Relaxed point defects in TaNb4C4 (I4/m)

Each is one defect in a periodic cell, named by the atoms that it adds and removes. Nearby atoms may have rearranged, and its site needn't be the most stable one. Unless it was free, the lattice is the bulk crystal's, which may come from another functional.

Se in place of one C atom (C31Nb32SeTa8), relaxed in r2SCAN:
72
Lattice="-6.9982 6.9982 0 6.9982 0 9.0308 13.9963 13.9963 18.0616" pbc="T T T"
C -1.386 4.182 2.257
Nb -4.822 7.744 2.277
Nb 1.347 2.733 4.542
C -2.075 6.315 4.509
Ta 0.003 6.998 4.534
Nb -2.729 8.334 4.518
C 0.686 4.911 4.588
C 4.186 1.4 6.758
Ta 3.51 3.498 6.77
Nb 0.756 4.844 6.765
C 2.829 5.593 6.766
Nb 2.176 7.744 6.757
Nb -0.741 9.158 6.78
C -1.386 11.18 6.776
C 6.321 2.084 9.032
Nb 5.192 4.061 9.032
Nb 2.742 5.653 9.032
C 4.924 6.33 9.032
C 2.102 7.645 9.032
Nb 4.239 8.361 9.032
Nb 1.42 9.599 9.032
Se 0.521 11.905 9.032
C 8.426 2.799 11.306
Nb 4.857 6.245 11.28
C 4.188 8.409 11.295
Nb 6.242 9.167 11.296
Ta 3.512 10.498 11.302
C 5.595 11.188 11.286
C 2.824 12.593 11.289
Nb 2.163 14.76 11.294
Nb 7.797 4.815 11.499
C 9.097 7.677 13.547
C 6.326 9.08 13.545
Nb 8.345 9.732 13.522
Nb 5.638 11.243 13.541
C 7.685 11.909 13.477
Nb 4.269 15.332 13.546
Nb 9.77 5.669 13.562
C 4.923 13.314 13.556
Nb 7.796 11.814 15.597
Nb 11.855 6.245 15.815
C 11.186 8.409 15.8
C 8.425 9.797 15.789
Ta 10.51 10.498 15.793
C 9.823 12.593 15.806
Nb 9.161 14.76 15.801
Nb 6.242 16.166 15.799
C 5.594 18.186 15.809
Ta 13.972 7.25 18.063
C 13.285 9.191 18.063
Nb 12.683 11.254 18.063
Nb 9.908 12.722 18.063
C 11.95 13.327 18.063
Ta 13.988 13.989 18.063
C 9.09 14.702 18.063
Nb 11.231 15.359 18.063
Nb 8.372 16.781 18.063
C 7.686 18.921 18.063
C 15.411 9.825 20.32
Nb 14.752 11.842 20.33
Nb 11.855 13.247 20.318
C 11.185 15.396 20.337
Nb 13.256 16.156 20.315
Ta 10.509 17.494 20.325
C 9.827 19.589 20.329
Nb 16.769 12.667 22.564
Ta 14 13.996 22.561
C 16.095 14.676 22.579
C 13.324 16.078 22.581
Nb 12.637 18.241 22.585
Nb 18.853 13.247 24.839
C 15.411 16.823 24.837
